Relaxed point defects in Cu2HgSiTe4 (I-42m)

Each is one defect in a periodic cell, named by the atoms that it adds and removes. Nearby atoms may have rearranged, and its site needn't be the most stable one. Unless it was free, the lattice is the bulk crystal's, which may come from another functional.

One Te vacancy (Cu12Hg6Si6Te23, charge -2), relaxed in r2SCAN+rVV10:
47
Lattice="3.0579 -9.1738 -5.89 3.0579 9.1738 -5.89 9.1738 -3.0579 5.89" pbc="T T T"
Cu 6.136 -2.983 -8.754
Hg 7.79 1.69 -7.769
Te 7.588 -4.667 -7.482
Te 10.802 -1.391 -7.429
Te 4.834 -1.274 -7.373
Te 4.73 4.689 -7.437
Si 6.154 -6.04 -5.888
Hg 15.26 -3.008 -5.856
Hg 9.104 -2.985 -5.752
Si 12.197 0.075 -5.825
Si 6.39 0.196 -5.824
Hg 3.116 2.994 -5.779
Si 6.16 6.079 -5.788
Te 10.681 1.505 -4.471
Te 7.633 4.57 -4.467
Te 4.806 -4.527 -4.356
Te 7.663 -7.395 -4.343
Te 4.73 7.58 -4.265
Te 10.869 -4.636 -4.224
Te 13.653 -1.334 -4.24
Te 4.74 1.366 -4.174
Te 7.498 -1.435 -4.097
Cu 6.368 -9.179 -3.153
Cu 3.069 -5.859 -3.154
Cu 9.254 0.024 -2.955
Cu 12.181 2.949 -2.965
Cu 6.181 3.105 -2.951
Cu 9.077 6.067 -2.951
Cu 3.059 -0.036 -2.869
Cu 9.196 -5.984 -2.811
Cu 12.294 -3.009 -2.836
Cu 6.233 -3.153 -2.692
Te 10.598 -7.761 -1.566
Te 1.681 1.684 -1.557
Te 7.836 1.686 -1.581
Te 10.591 4.463 -1.586
Te 4.468 -1.681 -1.529
Te 10.585 -1.635 -1.515
Te 7.679 -4.653 -1.262
Hg 12.217 -5.962 -0.089
Si 9.146 -3.096 0.026
Hg 6.192 -0.004 -0.026
Si 9.186 3.103 0.061
Te 10.621 1.705 1.643
Te 10.552 -4.472 1.67
Te 7.765 -1.666 1.652
Cu 9.196 0.016 2.964

One Te vacancy (Cu12Hg6Si6Te23, charge -1, atomic moments summing to 0.6 μB), relaxed in r2SCAN+rVV10:
47
Lattice="3.0579 -9.1738 -5.89 3.0579 9.1738 -5.89 9.1738 -3.0579 5.89" pbc="T T T"
Cu 6.152 -2.991 -8.754
Hg 7.601 1.484 -7.705
Te 7.599 -4.673 -7.479
Te 10.818 -1.392 -7.437
Te 4.777 -1.349 -7.367
Te 4.73 4.708 -7.438
Si 6.172 -6.059 -5.882
Hg 9.153 -3.013 -5.781
Si 6.259 0.089 -5.813
Si 12.192 0.075 -5.815
Hg 3.095 3.031 -5.798
Si 6.181 6.088 -5.804
Te 10.685 1.544 -4.489
Te 7.657 4.584 -4.486
Te 7.647 -7.397 -4.292
Te 4.824 -4.594 -4.286
Te 13.664 -1.363 -4.256
Te 4.736 7.575 -4.266
Te 10.873 -4.643 -4.218
Te 4.759 1.409 -4.204
Te 7.547 -1.396 -4.143
Cu 6.349 -9.183 -3.129
Cu 3.041 -5.893 -3.124
Cu 12.195 2.968 -2.974
Cu 6.211 3.127 -2.961
Cu 9.095 6.081 -2.974
Cu 3.068 0.004 -2.885
Cu 9.282 0.061 -2.948
Cu 9.203 -5.977 -2.798
Cu 12.299 -3.013 -2.834
Cu 6.226 -3.083 -2.741
Te 10.586 -7.765 -1.563
Te 1.685 1.698 -1.563
Te 7.839 1.698 -1.578
Te 10.594 4.472 -1.6
Te 4.477 -1.638 -1.535
Te 10.603 -1.62 -1.533
Te 7.684 -4.581 -1.315
Hg 12.219 -12.201 0.015
Hg 12.192 -6.065 0.026
Si 9.157 -3.062 0.017
Hg 6.2 0.019 -0.004
Si 9.203 3.114 0.055
Te 10.626 1.711 1.642
Te 10.567 -4.439 1.662
Te 7.783 -1.643 1.652
Cu 9.2 0.037 2.969

One Si vacancy (Cu12Hg6Si5Te24, charge -4), relaxed in r2SCAN+rVV10:
47
Lattice="3.0579 -9.1738 -5.89 3.0579 9.1738 -5.89 9.1738 -3.0579 5.89" pbc="T T T"
Hg 6.096 0.024 -11.724
Cu 6.021 -2.997 -8.777
Cu 9.125 0.074 -8.796
Te 7.502 -4.693 -7.484
Te 10.788 -1.425 -7.475
Te 4.722 4.689 -7.464
Te 4.875 -1.231 -7.4
Te 7.381 1.271 -7.424
Hg 3.217 -2.933 -6.13
Si 6.101 -6.07 -5.89
Si 12.201 -0.014 -5.886
Hg 8.987 -2.972 -5.691
Hg 3.153 2.934 -5.673
Te 7.394 -1.271 -4.35
Te 4.834 1.284 -4.373
Te 7.516 -7.514 -4.319
Te 4.712 -4.668 -4.31
Te 10.829 -4.687 -4.324
Te 10.808 1.391 -4.298
Te 7.504 4.685 -4.309
Te 4.71 7.517 -4.271
Te 13.613 -1.374 -4.249
Cu 9.185 -6.116 -2.956
Cu 6.228 -3.028 -2.966
Cu 9.147 -0.114 -2.971
Cu 3.114 0.081 -2.98
Cu 6.011 3.01 -2.973
Cu 9.155 6.114 -2.952
Cu 3.155 -6.146 -2.917
Cu 12.285 -3.134 -2.884
Te 7.786 1.659 -1.675
Te 10.573 -7.777 -1.57
Te 7.796 -4.477 -1.553
Te 4.468 -1.672 -1.632
Te 10.621 -1.655 -1.561
Te 1.644 1.646 -1.576
Te 10.581 4.45 -1.595
Hg 6.006 -6.242 -0.23
Hg 6.103 0.043 -0.073
Si 9.222 -3.062 0.007
Si 3.062 -3.046 0.003
Si 9.138 3.045 -0.006
Te 10.615 -4.465 1.596
Te 7.76 -1.648 1.563
Te 10.569 1.673 1.579
Cu 9.204 -6.133 2.937
Cu 9.173 -0.001 2.943

One Si vacancy (Cu12Hg6Si5Te24, charge -2), relaxed in r2SCAN+rVV10:
47
Lattice="3.0579 -9.1738 -5.89 3.0579 9.1738 -5.89 9.1738 -3.0579 5.89" pbc="T T T"
Hg 6.11 0.032 -11.719
Cu 5.99 -3.002 -8.8
Cu 9.099 0.118 -8.779
Te 7.493 -4.668 -7.496
Te 10.773 -1.408 -7.489
Te 4.733 4.653 -7.464
Te 4.824 -1.265 -7.388
Te 7.362 1.243 -7.325
Hg 3.179 -2.962 -6.093
Si 6.103 -6.089 -5.906
Si 12.212 -0.013 -5.895
Si 6.1 6.111 -5.854
Hg 8.991 -2.915 -5.761
Hg 3.194 2.903 -5.735
Te 7.508 -7.521 -4.326
Te 4.704 -4.69 -4.312
Te 10.807 -4.68 -4.35
Te 7.391 -1.251 -4.277
Te 4.861 1.281 -4.276
Te 10.827 1.422 -4.323
Te 7.518 4.682 -4.305
Te 13.622 -1.381 -4.242
Te 4.7 7.528 -4.247
Cu 9.182 -6.109 -2.988
Cu 6.189 -3.029 -2.978
Cu 9.194 -0.066 -2.991
Cu 3.112 0.054 -2.965
Cu 3.189 -6.181 -2.897
Cu 12.273 -3.154 -2.927
Cu 6.051 3.041 -2.936
Cu 9.155 6.118 -2.95
Te 10.561 -7.768 -1.594
Te 7.785 -4.47 -1.597
Te 4.445 -1.691 -1.597
Te 10.631 -1.665 -1.59
Te 1.634 1.643 -1.605
Te 7.811 1.665 -1.632
Te 10.606 4.465 -1.601
Hg 6.012 -6.22 -0.244
Hg 6.104 0.029 -0.061
Si 9.199 -3.06 -0.005
Si 9.176 3.067 -0.017
Te 10.608 -4.471 1.582
Te 7.756 -1.646 1.566
Te 10.586 1.644 1.559
Cu 9.222 -6.144 2.946
Cu 9.164 0.014 2.936

One Si vacancy (Cu12Hg6Si5Te24, charge -3, atomic moments summing to 0.7 μB), relaxed in r2SCAN+rVV10:
47
Lattice="3.0579 -9.1738 -5.89 3.0579 9.1738 -5.89 9.1738 -3.0579 5.89" pbc="T T T"
Hg 6.102 0.029 -11.719
Cu 6.002 -3 -8.791
Cu 9.105 0.103 -8.784
Te 7.496 -4.68 -7.492
Te 10.783 -1.41 -7.486
Te 4.732 4.666 -7.465
Te 4.844 -1.25 -7.393
Te 7.367 1.254 -7.365
Hg 3.191 -2.951 -6.117
Si 6.101 -6.079 -5.895
Si 12.209 -0.016 -5.886
Si 6.106 6.115 -5.862
Hg 8.983 -2.925 -5.754
Hg 3.19 2.905 -5.724
Te 10.806 -4.679 -4.35
Te 7.509 -7.519 -4.324
Te 4.705 -4.678 -4.313
Te 7.4 -1.262 -4.293
Te 4.852 1.283 -4.303
Te 10.822 1.417 -4.318
Te 7.514 4.68 -4.305
Te 4.705 7.523 -4.255
Te 13.619 -1.379 -4.241
Cu 9.183 -6.112 -2.982
Cu 6.197 -3.029 -2.968
Cu 9.184 -0.073 -2.981
Cu 3.105 0.069 -2.97
Cu 3.181 -6.171 -2.908
Cu 12.273 -3.153 -2.916
Cu 6.04 3.03 -2.941
Cu 9.156 6.116 -2.948
Te 10.561 -7.772 -1.584
Te 7.795 -4.471 -1.581
Te 4.445 -1.682 -1.611
Te 10.625 -1.664 -1.58
Te 1.636 1.647 -1.589
Te 7.804 1.664 -1.641
Te 10.595 4.456 -1.597
Hg 6.01 -6.227 -0.249
Hg 6.101 0.032 -0.066
Si 9.21 -3.062 0.003
Si 9.164 3.057 -0.004
Te 10.613 -4.471 1.588
Te 7.758 -1.648 1.565
Te 10.586 1.647 1.565
Cu 9.217 -6.141 2.946
Cu 9.166 0.009 2.94

One Si vacancy (Cu12Hg6Si5Te24, charge -1, atomic moments summing to 0.7 μB), relaxed in r2SCAN+rVV10:
47
Lattice="3.0579 -9.1738 -5.89 3.0579 9.1738 -5.89 9.1738 -3.0579 5.89" pbc="T T T"
Hg 6.111 0.018 -11.73
Cu 6.006 -3.024 -8.788
Cu 9.105 0.092 -8.766
Te 7.499 -4.685 -7.486
Te 10.78 -1.415 -7.482
Te 4.712 4.673 -7.463
Te 4.832 -1.282 -7.386
Te 7.378 1.285 -7.34
Hg 3.163 -2.964 -6.094
Si 6.103 -6.115 -5.899
Si 12.213 -0.02 -5.882
Si 6.103 6.117 -5.866
Hg 9.026 -2.946 -5.766
Hg 3.167 2.931 -5.734
Te 7.506 -7.529 -4.301
Te 4.704 -4.693 -4.315
Te 10.811 -4.696 -4.33
Te 7.415 -1.268 -4.305
Te 4.856 1.305 -4.317
Te 10.825 1.424 -4.319
Te 7.522 4.693 -4.31
Te 13.631 -1.398 -4.235
Te 4.692 7.523 -4.243
Cu 9.183 -6.112 -2.968
Cu 6.183 -3.026 -2.994
Cu 9.192 -0.066 -2.996
Cu 3.11 0.064 -2.987
Cu 6.057 3.045 -2.956
Cu 3.162 -6.141 -2.886
Cu 12.265 -3.155 -2.902
Te 10.563 -7.779 -1.584
Te 7.773 -4.464 -1.608
Te 4.45 -1.672 -1.611
Te 10.625 -1.662 -1.587
Te 1.635 1.636 -1.613
Te 7.799 1.659 -1.632
Te 10.599 4.472 -1.603
Hg 6.03 -6.203 -0.214
Si 9.189 -3.054 -0.007
Hg 6.107 0.025 -0.049
Si 9.175 3.064 -0.024
Te 10.61 -4.471 1.568
Te 7.756 -1.642 1.572
Te 10.582 1.648 1.568
Cu 9.212 -6.13 2.941
Cu 6.101 -3.052 2.935
Cu 9.167 0.015 2.937

One interstitial Te atom (Cu12Hg6Si6Te25, charge -2), loosely relaxed in r2SCAN+rVV10:
49
Lattice="3.0579 -9.1738 -5.89 3.0579 9.1738 -5.89 9.1738 -3.0579 5.89" pbc="T T T"
Cu 9.05 -0.008 -8.814
Cu 5.983 2.921 -8.688
Te 4.965 5.055 -7.679
Te 7.36 -4.559 -7.468
Te 10.729 -1.329 -7.431
Te 4.622 -1.328 -7.289
Te 7.439 1.326 -7.33
Hg 3.887 2.07 -6.979
Si 6.058 -6.033 -5.865
Hg 9.001 -2.896 -5.853
Si 12.038 0.099 -5.764
Hg 9.034 3.01 -5.746
Si 5.966 0.058 -5.647
Te 10.596 -4.562 -4.334
Te 13.496 -1.425 -4.316
Te 4.587 7.507 -4.31
Te 7.389 -7.44 -4.207
Te 4.575 -4.752 -4.241
Te 7.375 -1.402 -4.183
Te 7.505 4.857 -4.216
Te 10.705 1.412 -4.066
Te 4.783 1.54 -4.057
Cu 3.345 5.306 -3.892
Te 13.063 -6.779 -3.397
Cu 5.991 -3.12 -2.853
Cu 3.053 0.065 -2.899
Cu 9.107 -6.064 -2.85
Cu 12.115 -3.051 -2.818
Cu 8.903 0.112 -2.829
Cu 12.128 3.152 -2.844
Cu 6.102 3.295 -2.763
Te 10.082 -1.883 -1.796
Te 1.627 1.731 -1.592
Te 10.418 -7.816 -1.492
Te 7.564 -4.57 -1.457
Te 4.538 -1.496 -1.515
Te 10.475 4.486 -1.48
Te 7.67 1.797 -1.443
Hg 12.182 -12.148 -0.061
Si 8.968 -3.071 0.039
Si 3.101 -2.908 0.007
Hg 12.042 -6.105 0.091
Hg 6.072 0.122 0.134
Si 9.139 3.064 0.226
Te 11.365 0.763 0.284
Te 10.465 -4.361 1.663
Te 7.793 -1.519 1.694
Cu 9.923 -0.177 2.159
Cu 6.122 -2.936 3.059

One interstitial Te atom (Cu12Hg6Si6Te25, charge -1, atomic moments summing to 0.7 μB), loosely relaxed in r2SCAN+rVV10:
49
Lattice="3.0579 -9.1738 -5.89 3.0579 9.1738 -5.89 9.1738 -3.0579 5.89" pbc="T T T"
Cu 9.068 -0.024 -8.823
Cu 5.997 2.894 -8.715
Te 4.907 4.982 -7.671
Te 7.379 -4.586 -7.469
Te 10.738 -1.338 -7.436
Te 4.689 -1.342 -7.288
Te 7.487 1.341 -7.343
Hg 3.949 2.117 -6.934
Si 6.053 -6.036 -5.86
Hg 8.987 -2.869 -5.88
Si 12.034 0.097 -5.761
Si 6.037 0.041 -5.665
Hg 9.059 3.046 -5.742
Te 10.565 -4.503 -4.3
Te 13.501 -1.429 -4.327
Te 4.587 7.51 -4.318
Te 7.393 -7.444 -4.21
Te 4.571 -4.755 -4.24
Te 7.397 -1.412 -4.151
Te 7.491 4.848 -4.222
Te 10.695 1.421 -4.078
Te 4.756 1.512 -4.129
Cu 3.307 5.358 -3.81
Te 12.997 -6.768 -3.455
Cu 9.104 -6.066 -2.852
Cu 5.979 -3.121 -2.858
Cu 3.043 0.059 -2.918
Cu 12.126 3.15 -2.857
Cu 12.176 -3.051 -2.8
Cu 8.944 0.079 -2.815
Cu 6.084 3.247 -2.811
Te 10.238 -1.799 -1.7
Te 1.629 1.717 -1.586
Te 10.411 -7.819 -1.49
Te 7.593 -4.534 -1.481
Te 4.501 -1.523 -1.533
Te 7.661 1.774 -1.458
Te 10.468 4.487 -1.489
Hg 12.182 -12.161 -0.07
Si 8.997 -3.067 0.045
Si 3.078 -2.935 0.002
Hg 12.062 -6.105 0.062
Hg 6.042 0.114 0.122
Si 9.047 3.142 0.203
Te 11.292 0.803 0.396
Te 10.471 -4.38 1.656
Te 7.765 -1.533 1.668
Cu 9.843 -0.181 2.236
Cu 6.115 -2.948 3.045

One interstitial Hg atom (Cu12Hg7Si6Te24, charge +2), relaxed in r2SCAN+rVV10:
49
Lattice="3.0579 -9.1738 -5.89 3.0579 9.1738 -5.89 9.1738 -3.0579 5.89" pbc="T T T"
Cu 6.083 -3.082 -8.786
Cu 9.177 -0.101 -8.849
Te 4.601 4.568 -7.589
Te 7.543 -4.702 -7.48
Te 4.711 -1.407 -7.47
Te 7.523 1.339 -7.522
Te 10.81 -1.455 -7.323
Si 5.941 5.951 -5.985
Si 6.117 -6.041 -5.873
Hg 3.095 -3.034 -5.868
Si 6.122 -0.023 -5.871
Hg 3.052 2.992 -5.852
Hg 9.063 -3.117 -5.748
Te 7.455 4.593 -4.394
Te 4.594 7.457 -4.367
Te 4.718 -4.68 -4.251
Te 10.886 -4.677 -4.293
Te 13.651 -1.423 -4.298
Te 4.721 1.374 -4.277
Te 10.832 1.398 -4.317
Te 7.519 -7.385 -4.191
Te 7.489 -1.392 -4.222
Cu 3.093 -6.163 -2.979
Cu 9.22 -0.029 -2.962
Cu 9.091 6.105 -3.011
Cu 9.262 -6.039 -2.891
Cu 12.264 -3.045 -2.913
Cu 3.068 -0.006 -2.889
Cu 6.083 3.032 -2.924
Cu 6.099 -3.039 -2.84
Te 7.911 1.763 -1.709
Te 10.611 4.527 -1.67
Te 10.608 -7.732 -1.562
Te 7.798 -4.438 -1.564
Te 10.594 -1.66 -1.593
Te 1.708 1.707 -1.597
Te 4.387 -1.71 -1.52
Hg 6.17 -6.197 -0.107
Si 9.232 -9.145 0.031
Si 9.243 -3.071 0.009
Si 9.251 3.155 -0.027
Hg 6.681 0.568 0.354
Hg 4.732 -1.366 1.309
Te 10.608 -4.473 1.63
Te 10.603 1.684 1.553
Te 7.909 -1.65 1.683
Cu 9.158 -6.122 2.914
Cu 9.233 0.099 3.009
Hg 9.162 -2.966 5.798

One interstitial Hg atom (Cu12Hg7Si6Te24, charge +1, atomic moments summing to 0.7 μB), relaxed in r2SCAN+rVV10:
49
Lattice="3.0579 -9.1738 -5.89 3.0579 9.1738 -5.89 9.1738 -3.0579 5.89" pbc="T T T"
Cu 9.167 -0.089 -8.858
Cu 6.089 -3.081 -8.787
Te 4.61 4.587 -7.563
Te 7.548 -4.692 -7.47
Te 4.709 -1.414 -7.466
Te 7.521 1.354 -7.516
Te 10.793 -1.449 -7.325
Si 5.983 5.991 -5.99
Si 6.106 -6.031 -5.876
Hg 3.068 -3.053 -5.863
Si 6.118 -0.013 -5.878
Hg 3.049 3.01 -5.865
Si 12.261 0.004 -5.845
Hg 9.095 -3.1 -5.746
Te 7.458 4.613 -4.368
Te 4.602 7.458 -4.362
Te 4.703 -4.677 -4.278
Te 10.88 -4.702 -4.275
Te 13.656 -1.423 -4.287
Te 4.72 1.384 -4.286
Te 10.83 1.41 -4.303
Te 7.457 -7.341 -4.197
Te 7.492 -1.38 -4.23
Cu 3.087 -6.145 -2.967
Cu 9.089 6.122 -2.995
Cu 9.243 -6.07 -2.89
Cu 6.124 -3.067 -2.901
Cu 12.262 -3.052 -2.917
Cu 3.06 0.004 -2.937
Cu 9.217 -0.022 -2.949
Cu 6.085 3.029 -2.914
Te 7.9 1.754 -1.674
Te 10.612 4.536 -1.652
Te 10.584 -7.769 -1.563
Te 7.795 -4.444 -1.57
Te 4.373 -1.74 -1.633
Te 10.593 -1.669 -1.592
Te 1.717 1.701 -1.601
Hg 6.15 -6.174 -0.085
Si 9.251 -3.091 0.012
Si 9.26 3.15 -0.016
Hg 6.703 0.546 0.417
Hg 4.774 -1.305 1.248
Te 10.61 -4.489 1.611
Te 10.597 1.676 1.572
Te 7.968 -1.727 1.701
Cu 9.163 -6.116 2.935
Cu 9.226 0.079 3.004
Hg 9.183 -2.968 5.814

One interstitial Si atom (Cu12Hg6Si7Te24, charge +2), relaxed in r2SCAN+rVV10:
49
Lattice="3.0579 -9.1738 -5.89 3.0579 9.1738 -5.89 9.1738 -3.0579 5.89" pbc="T T T"
Cu 6.109 -3.056 -8.824
Cu 9.229 -0.079 -8.827
Te 7.482 -4.75 -7.508
Te 4.739 -1.394 -7.492
Te 7.578 1.407 -7.5
Te 4.769 4.761 -7.49
Te 10.757 -1.474 -7.192
Si 6.062 -6.123 -5.906
Hg 3.078 -3.035 -5.908
Si 6.143 0.016 -5.909
Hg 3.089 3.122 -5.941
Hg 8.939 -3.289 -5.665
Te 4.74 1.445 -4.356
Te 7.54 -7.469 -4.299
Te 4.717 -4.696 -4.315
Te 7.549 -1.334 -4.27
Te 7.511 4.637 -4.314
Te 4.633 7.544 -4.337
Te 10.873 -4.703 -4.248
Te 13.644 -1.357 -4.224
Te 10.879 1.435 -4.241
Cu 6.171 -3.058 -3.022
Cu 3.12 0.005 -3.026
Cu 3.103 -6.088 -2.913
Cu 9.211 -6.108 -2.916
Cu 12.258 -3.038 -2.904
Cu 9.228 0.019 -2.922
Cu 6.101 3.032 -2.911
Cu 9.096 6.149 -2.914
Te 4.533 -1.637 -1.689
Te 10.61 -7.77 -1.609
Te 7.786 -4.444 -1.625
Te 10.599 -1.642 -1.58
Te 1.69 1.614 -1.644
Te 7.83 1.699 -1.623
Te 10.584 4.501 -1.582
Hg 6.242 -6.165 -0.056
Hg 6.204 0.076 -0.104
Hg 12.16 -12.077 -0.047
Si 9.219 -3.086 -0.016
Si 3.128 -2.975 0.001
Si 9.195 3.089 0.024
Si 9.253 -9.093 0.062
Te 10.604 -4.466 1.587
Te 7.831 -1.674 1.599
Te 10.589 1.663 1.586
Si 4.666 -1.475 1.763
Cu 9.206 -6.069 2.997
Cu 9.206 0.001 2.965

One interstitial Si atom (Cu12Hg6Si7Te24, charge +1, atomic moments summing to 0.6 μB), loosely relaxed in r2SCAN+rVV10:
49
Lattice="3.0579 -9.1738 -5.89 3.0579 9.1738 -5.89 9.1738 -3.0579 5.89" pbc="T T T"
Cu 6.086 -3.067 -8.823
Te 7.481 -4.749 -7.513
Te 4.721 -1.404 -7.48
Te 7.56 1.402 -7.524
Te 4.816 4.825 -7.404
Te 10.757 -1.471 -7.244
Hg 3.108 3.141 -5.984
Si 6.043 -6.095 -5.899
Hg 3.057 -3.052 -5.891
Si 6.139 0.014 -5.916
Hg 8.979 -3.263 -5.71
Te 4.732 1.445 -4.367
Te 7.505 -7.426 -4.313
Te 4.711 -4.672 -4.305
Te 10.873 -4.706 -4.253
Te 7.562 -1.332 -4.287
Te 7.543 4.568 -4.316
Te 4.565 7.575 -4.328
Te 13.645 -1.336 -4.215
Te 10.904 1.438 -4.221
Cu 6.16 -9.252 -2.984
Cu 6.201 -3.062 -3.021
Cu 3.118 0.023 -3.015
Cu 9.07 6.156 -2.991
Cu 9.209 -6.11 -2.923
Cu 3.081 -6.038 -2.879
Cu 12.26 -3.037 -2.913
Cu 9.231 0.023 -2.921
Cu 6.1 3.011 -2.904
Te 4.537 -1.644 -1.725
Te 10.594 -7.79 -1.612
Te 7.795 -4.46 -1.605
Te 10.599 -1.652 -1.578
Te 1.677 1.619 -1.623
Te 7.81 1.669 -1.595
Te 10.548 4.499 -1.607
Hg 6.21 0.032 -0.059
Hg 12.12 -12.102 -0.034
Hg 6.229 -6.211 -0.038
Si 9.249 -3.117 -0.005
Si 9.191 3.081 0.018
Si 9.231 -9.111 0.062
Si 3.231 -2.875 0.116
Te 10.624 -4.481 1.604
Te 7.885 -1.722 1.597
Te 10.582 1.647 1.577
Si 4.658 -1.436 1.656
Cu 9.233 -6.073 3.043
Cu 9.204 -0.006 2.958

Te in place of one Cu atom (Cu11Hg6Si6Te25, charge +3), relaxed in r2SCAN+rVV10:
48
Lattice="3.0579 -9.1738 -5.89 3.0579 9.1738 -5.89 9.1738 -3.0579 5.89" pbc="T T T"
Cu 6.13 -3.073 -8.837
Te 6.108 3.073 -8.773
Te 7.546 -4.728 -7.537
Te 4.732 -1.43 -7.511
Te 10.838 -1.442 -7.496
Te 4.393 4.914 -7.286
Te 7.842 1.129 -7.231
Si 6.181 -6.13 -5.928
Hg 9.164 -3.09 -5.938
Si 6.082 -0.086 -5.825
Te 4.907 -4.402 -4.539
Te 13.452 -1.653 -4.483
Te 7.548 -7.498 -4.298
Te 10.802 -4.727 -4.326
Te 7.559 -1.449 -4.279
Te 4.745 1.401 -4.276
Te 7.492 4.714 -4.286
Te 4.701 7.521 -4.278
Te 10.823 1.38 -4.242
Cu 6.217 -9.239 -3.059
Cu 9.201 -6.122 -2.94
Cu 12.171 -3.147 -2.885
Cu 3.079 0.018 -2.933
Cu 9.155 -0.018 -2.921
Cu 6.154 3.042 -2.934
Cu 6.183 -3.02 -2.842
Te 10.576 -7.805 -1.62
Te 7.809 -4.488 -1.591
Te 10.546 -1.686 -1.609
Te 4.464 -1.636 -1.594
Te 7.78 1.644 -1.599
Te 1.674 1.69 -1.632
Te 10.526 4.497 -1.598
Hg 0.165 -0.097 -0.168
Hg 12.004 -5.955 -0.137
Si 9.102 -9.123 -0.038
Si 3.097 -3.001 0.029
Si 9.143 -3.042 0.018
Hg 6.133 0.013 -0.013
Si 9.172 3.043 0.003
Hg 6.231 -5.983 0.13
Hg 12.069 -0.172 0.154
Te 10.563 -4.398 1.632
Te 7.754 -1.636 1.592
Te 10.564 1.671 1.631
Cu 9.078 -6.017 2.875
Cu 6.107 -3.055 2.89
Cu 9.172 -0.009 2.935

Te in place of one Cu atom (Cu11Hg6Si6Te25, charge +1), loosely relaxed in r2SCAN+rVV10:
48
Lattice="3.0579 -9.1738 -5.89 3.0579 9.1738 -5.89 9.1738 -3.0579 5.89" pbc="T T T"
Cu 6.112 -3.085 -8.857
Te 7.535 -4.761 -7.56
Te 10.827 -1.521 -7.571
Te 4.67 -1.448 -7.544
Te 4.522 4.815 -7.362
Te 8 0.96 -7.017
Si 6.109 -6.143 -5.975
Hg 9.156 -3.097 -5.936
Hg 15.091 -2.907 -5.878
Si 12.106 -0.051 -5.929
Si 6.037 6.22 -5.857
Si 6.083 -0.173 -5.844
Te 4.888 -4.383 -4.607
Te 7.449 -7.514 -4.306
Te 10.828 -4.732 -4.333
Te 13.548 -1.254 -4.29
Te 4.732 1.358 -4.328
Te 10.836 1.413 -4.261
Te 7.414 4.787 -4.256
Te 4.565 7.602 -4.349
Te 7.569 -1.47 -4.226
Cu 6.154 -9.308 -3.071
Cu 9.165 -6.148 -3.017
Cu 12.262 -3.063 -3.047
Cu 3.061 0.008 -2.95
Cu 6.14 2.999 -2.98
Cu 9.202 0 -2.939
Cu 6.182 -3.026 -2.835
Te 3.816 -5.846 -2.334
Te 10.474 -7.868 -1.676
Te 10.583 -1.711 -1.665
Te 7.818 -4.502 -1.613
Te 4.434 -1.659 -1.599
Te 1.606 1.62 -1.622
Te 7.761 1.616 -1.615
Te 10.577 4.442 -1.588
Hg 11.928 -6.034 -0.211
Si 9.159 -3.035 -0.031
Hg 6.069 0.031 -0.013
Si 9.158 3.024 -0.021
Hg 12.102 -0.148 0.079
Hg 6.222 -5.854 0.218
Te 7.74 -1.65 1.543
Te 10.557 -4.414 1.594
Te 10.558 1.63 1.591
Cu 9.145 -6.067 2.9
Cu 6.176 -3.118 2.901
Cu 9.158 -0.028 2.915

Te in place of one Hg atom (Cu12Hg5Si6Te25, charge +2), relaxed in r2SCAN+rVV10:
48
Lattice="3.0579 -9.1738 -5.89 3.0579 9.1738 -5.89 9.1738 -3.0579 5.89" pbc="T T T"
Te 6.095 0.014 -11.712
Cu 6.116 -3.06 -8.822
Te 7.491 -4.751 -7.503
Te 4.709 -1.401 -7.515
Te 10.844 -1.434 -7.502
Te 7.509 1.387 -7.496
Te 4.704 4.697 -7.468
Hg 9.142 -3.049 -5.905
Si 6.108 -0.01 -5.897
Si 6.124 -6.095 -5.83
Te 7.536 -7.518 -4.282
Te 4.697 -4.692 -4.291
Te 10.808 -4.69 -4.311
Te 7.51 -1.413 -4.309
Te 4.726 1.413 -4.301
Te 10.822 1.406 -4.282
Te 7.522 4.701 -4.278
Te 13.487 -1.249 -4.214
Te 4.857 7.387 -4.204
Cu 3.075 -0.008 -2.968
Cu 9.155 -0.006 -2.97
Cu 6.148 -9.174 -2.923
Cu 3.061 -6.104 -2.932
Cu 9.18 -6.101 -2.942
Cu 6.122 -3.057 -2.939
Cu 12.222 -3.058 -2.944
Cu 6.124 3.055 -2.934
Te 1.732 1.718 -1.684
Te 10.535 4.391 -1.659
Te 10.592 -7.751 -1.619
Te 7.768 -4.466 -1.604
Te 10.552 -1.665 -1.614
Te 4.479 -1.648 -1.612
Te 7.781 1.656 -1.62
Si 9.127 -9.103 -0.062
Hg 6.118 -6.112 -0.018
Hg 12.238 -6.102 -0.022
Si 3.118 -3.101 -0.038
Si 9.172 -3.072 -0.003
Hg 12.209 -0.053 -0.017
Hg 6.104 -0.005 0.003
Si 9.131 3.025 0.044
Te 10.584 -4.465 1.589
Te 7.786 -1.651 1.582
Te 10.599 1.649 1.591
Cu 9.197 -6.124 2.935
Cu 6.138 -3.07 2.91
Cu 9.175 0.004 2.94
